Relaxed structures: Fm-3m Ag(100) on I4/m Ti4O5(001)

5 cells of Ag(100) on 1 of Ti4O5(001), with [031] along [100]; the film is strained by +2.1% and +2.1% in the plane and −2.9% along its normal. The learned potential PET-MAD placed the film on the substrate, for up to three pairs of terminations. DFT then relaxed up to 6 Å on each side of the interface, with the rest of the substrate held and the rest of the film rigid, and the same atoms of each slab alone.

The interface (Ag30O30Ti24), relaxed in r2SCAN+rVV10:
84
Lattice="6.5905 0 0 0 6.5905 0 0 0 35.84" pbc="T T F"
O 2.063 0.709 6.584
O 5.966 2.101 6.593
O 3.282 3.294 6.582
O 0.589 4.484 6.583
O 4.505 5.875 6.586
Ti 4.095 1.274 6.849
Ti 1.371 2.575 6.827
Ti 5.195 4.013 6.828
Ti 2.463 5.297 6.854
Ti 1.893 0.565 8.668
Ti 5.801 1.863 8.678
Ti 0.771 4.711 8.667
Ti 4.679 6.03 8.668
O 3.805 1.363 8.834
O 1.233 2.61 8.758
O 5.336 3.976 8.757
O 2.761 5.234 8.841
O 6.583 6.585 8.754
O 2.053 0.638 10.808
Ti 4.03 1.425 10.838
O 6.002 2.01 10.795
Ti 1.41 2.635 10.847
Ti 5.17 3.954 10.848
O 0.579 4.576 10.794
Ti 2.553 5.154 10.849
O 4.529 5.95 10.808
O 3.292 3.291 10.866
Ti 1.851 0.689 12.908
O 3.872 1.256 12.863
Ti 5.854 1.861 12.886
O 1.243 2.682 12.871
O 5.34 3.901 12.874
Ti 0.729 4.723 12.883
O 2.712 5.324 12.869
Ti 4.732 5.893 12.906
O 6.587 6.587 12.903
Ti 4.008 1.401 14.911
Ti 1.417 2.579 14.916
O 3.291 3.29 14.919
Ti 5.166 3.998 14.919
Ti 2.579 5.18 14.915
O 2.045 0.613 14.99
O 5.969 2.048 14.983
O 0.617 4.53 14.981
O 4.541 5.967 14.989
O 3.937 1.224 16.907
O 1.223 2.646 16.899
O 5.363 3.934 16.9
O 2.65 5.357 16.911
O 6.589 6.585 16.923
Ti 1.886 0.687 17.134
Ti 5.892 1.884 17.139
Ti 0.695 4.697 17.14
Ti 4.7 5.893 17.131
Ag 3.974 1.291 19.488
Ag 1.29 2.611 19.484
Ag 5.297 3.972 19.484
Ag 2.613 5.292 19.489
Ag 6.589 6.587 19.527
Ag 1.981 0.671 21.434
Ag 5.915 1.98 21.434
Ag 3.294 3.292 21.398
Ag 0.672 4.604 21.434
Ag 4.607 5.913 21.434
Ag 3.95 1.315 23.398
Ag 1.317 2.636 23.398
Ag 5.27 3.948 23.398
Ag 2.638 5.269 23.398
Ag 6.589 6.587 23.385
Ag 1.975 0.656 25.363
Ag 5.93 1.974 25.363
Ag 3.294 3.292 25.363
Ag 0.657 4.611 25.363
Ag 4.612 5.929 25.363
Ag 3.949 1.317 27.355
Ag 1.313 2.635 27.355
Ag 5.267 3.953 27.355
Ag 2.631 5.271 27.355
Ag 6.585 6.589 27.355
Ag 1.97 0.656 29.297
Ag 5.924 1.974 29.297
Ag 3.288 3.292 29.297
Ag 0.652 4.61 29.297
Ag 4.606 5.928 29.297

The strained slab of Fm-3m Ag(100) alone (Ag30), relaxed in r2SCAN+rVV10:
30
Lattice="6.5905 0 0 0 6.5905 0 0 0 23.04" pbc="T T F"
Ag 6.589 0.005 6.596
Ag 3.953 1.323 6.596
Ag 1.317 2.641 6.596
Ag 5.271 3.959 6.596
Ag 2.635 5.277 6.596
Ag 1.976 0.662 8.539
Ag 5.931 1.98 8.539
Ag 3.294 3.298 8.539
Ag 0.658 4.616 8.539
Ag 4.612 5.934 8.539
Ag 0 0.002 10.529
Ag 3.955 1.32 10.529
Ag 1.318 2.638 10.529
Ag 5.273 3.956 10.529
Ag 2.636 5.274 10.529
Ag 1.979 0.66 12.51
Ag 5.933 1.979 12.51
Ag 3.297 3.297 12.51
Ag 0.66 4.615 12.51
Ag 4.615 5.933 12.51
Ag 6.588 0.003 14.502
Ag 3.952 1.321 14.502
Ag 1.316 2.639 14.502
Ag 5.27 3.957 14.502
Ag 2.634 5.275 14.502
Ag 1.973 0.66 16.444
Ag 5.928 1.978 16.444
Ag 3.291 3.296 16.444
Ag 0.655 4.615 16.444
Ag 4.609 5.933 16.444
